Relaxed structures: Fd-3m YNi2(111) on Fd-3m ScNi2(111)

1 cell of YNi2(111) on 1 of ScNi2(111), with [1-10] along [10-1]; the film is strained by −3.7% and −3.7% in the plane and +3.0% along its normal. The learned potential PET-MAD placed the film on the substrate, for up to three pairs of terminations. DFT then relaxed up to 6 Å on each side of the interface, with the rest of the substrate held and the rest of the film rigid, and the same atoms of each slab alone.

The interface (24 Ni, 6 Sc and 6 Y atoms), relaxed in r2SCAN+rVV10:
36
Lattice="4.835 0 0 -2.4175 4.1872 0 0 0 38.4" pbc="T T F"
Ni 0.004 2.793 7.345
Sc 2.422 1.39 7.719
Ni -0.002 1.394 9.226
Ni -1.208 3.492 9.224
Ni 1.211 3.484 9.226
Sc 2.418 1.391 10.672
Ni 2.418 4.186 11.167
Sc 0 2.788 11.628
Ni 1.211 0.694 13.124
Ni 3.63 0.694 13.125
Ni 2.421 2.789 13.124
Sc 0.008 2.787 14.585
Ni 2.421 1.393 15.09
Sc -2.414 4.185 15.554
Ni -1.195 2.095 17.044
Ni 1.204 2.096 17.045
Ni 0.005 4.174 17.043
Sc -2.409 4.181 18.484
Ni 0.005 2.788 19.086
Y 2.423 1.392 19.564
Ni 0.006 1.385 21.12
Ni -1.21 3.49 21.12
Ni 1.221 3.49 21.12
Y 2.426 1.391 22.665
Ni -2.41 4.183 23.236
Y 0.004 2.79 23.791
Ni 1.211 0.696 25.346
Ni 3.632 0.697 25.343
Ni 2.422 2.788 25.347
Y 0.006 2.789 26.877
Ni 2.423 1.394 27.425
Y -2.412 4.186 28.018
Ni -1.204 2.089 29.536
Ni 1.217 2.09 29.534
Ni 0.004 4.181 29.535
Y 0.002 0.003 31.1

The strained slab of Fd-3m YNi2(111) alone (12 Ni and 6 Y atoms), relaxed in r2SCAN+rVV10:
18
Lattice="4.835 0 0 -2.4175 4.1872 0 0 0 25.6" pbc="T T F"
Y 2.422 1.394 6.922
Ni 0.009 2.788 6.889
Ni 0.011 1.383 8.761
Ni -1.208 3.49 8.761
Ni 1.225 3.488 8.761
Y 2.428 1.391 10.197
Ni -2.411 4.185 10.844
Y 0.007 2.79 11.387
Ni 1.215 0.694 12.939
Ni 3.636 0.695 12.936
Ni 2.427 2.786 12.94
Y 0.01 2.787 14.47
Ni 2.427 1.392 15.019
Y -2.408 4.184 15.611
Ni -1.2 2.088 17.129
Ni 1.221 2.089 17.127
Ni 0.009 4.18 17.129
Y 0.006 0.002 18.693

The interface (24 Ni, 6 Sc and 6 Y atoms), relaxed in r2SCAN+rVV10:
36
Lattice="4.835 0 0 -2.4175 4.1872 0 0 0 38.4" pbc="T T F"
Sc 2.419 4.183 7.208
Ni 0.003 2.789 7.699
Sc 2.422 1.393 8.274
Ni 0.001 1.389 9.645
Ni -1.213 3.49 9.645
Ni 1.21 3.489 9.645
Sc 2.417 1.396 11.188
Ni -0.001 0.001 11.624
Sc 0 2.792 12.126
Ni 1.208 0.699 13.59
Ni 3.629 0.699 13.594
Ni 2.418 2.796 13.59
Sc -0.001 2.798 15.089
Ni 2.415 1.402 15.539
Sc -0.003 0.008 16.128
Ni 2.413 0.008 17.466
Ni -1.212 2.103 17.465
Ni 1.203 2.104 17.466
Y 0 0.008 19.349
Ni -0.006 2.802 19.392
Ni 2.413 0.027 21.292
Ni 1.216 2.098 21.292
Ni 3.608 2.097 21.293
Y -0.007 0.013 22.685
Ni 2.411 1.407 23.381
Y -0.004 2.803 23.905
Ni 1.204 0.707 25.471
Ni 3.621 0.71 25.471
Ni 2.415 2.802 25.468
Y -0.004 2.801 27.001
Ni -0.003 0.01 27.55
Y 2.415 1.406 28.143
Ni -0.003 1.403 29.658
Ni -1.215 3.498 29.66
Ni 1.202 3.498 29.66
Y 2.417 1.411 31.224

The interface (24 Ni, 6 Sc and 6 Y atoms), relaxed in r2SCAN+rVV10:
36
Lattice="4.835 0 0 -2.4175 4.1872 0 0 0 35.84" pbc="T T F"
Sc 2.419 4.183 6.545
Ni 0.003 2.789 7.036
Sc 2.422 1.393 7.611
Ni 0.001 1.389 8.982
Ni -1.213 3.49 8.982
Ni 1.21 3.489 8.982
Sc 2.417 1.396 10.525
Ni -0.001 0.001 10.961
Sc 0 2.792 11.462
Ni 1.21 0.696 12.932
Ni 3.628 0.698 12.934
Ni 2.42 2.792 12.932
Sc 0.003 2.79 14.414
Ni 2.418 1.396 14.907
Sc 0 0.001 15.34
Ni -1.2 2.099 16.853
Ni 1.197 2.099 16.852
Ni -0.001 4.176 16.853
Y -2.416 4.185 18.359
Ni 0 2.79 18.984
Y 2.415 1.395 19.521
Ni 0.002 1.392 21.073
Ni -1.206 3.487 21.071
Ni 1.212 3.487 21.073
Y 2.422 1.392 22.604
Ni -2.414 4.184 23.188
Y 0.003 2.789 23.741
Ni 1.207 0.692 25.288
Ni 3.637 0.691 25.289
Ni 2.422 2.793 25.289
Y 0.006 2.788 26.85
Ni 2.423 1.392 27.333
Y -2.411 4.184 28.196
Ni -1.201 2.091 29.354
Ni 1.212 2.091 29.354
Ni 0.007 4.181 29.353

The strained slab of Fd-3m YNi2(111) alone (12 Ni and 6 Y atoms), relaxed in r2SCAN+rVV10:
18
Lattice="4.835 0 0 -2.4175 4.1872 0 0 0 25.6" pbc="T T F"
Y 2.418 4.185 7.093
Ni -0.001 2.791 8.051
Y 2.413 1.397 8.602
Ni 0.002 1.374 10.093
Ni -1.221 3.495 10.091
Ni 1.227 3.496 10.093
Y 2.421 1.393 11.663
Ni -2.415 4.184 12.242
Y 0.002 2.79 12.768
Ni 1.206 0.693 14.333
Ni 3.635 0.693 14.333
Ni 2.42 2.795 14.334
Y 0.004 2.789 15.895
Ni 2.421 1.394 16.378
Y -2.413 4.185 17.24
Ni -1.202 2.092 18.399
Ni 1.21 2.092 18.399
Ni 0.005 4.182 18.398
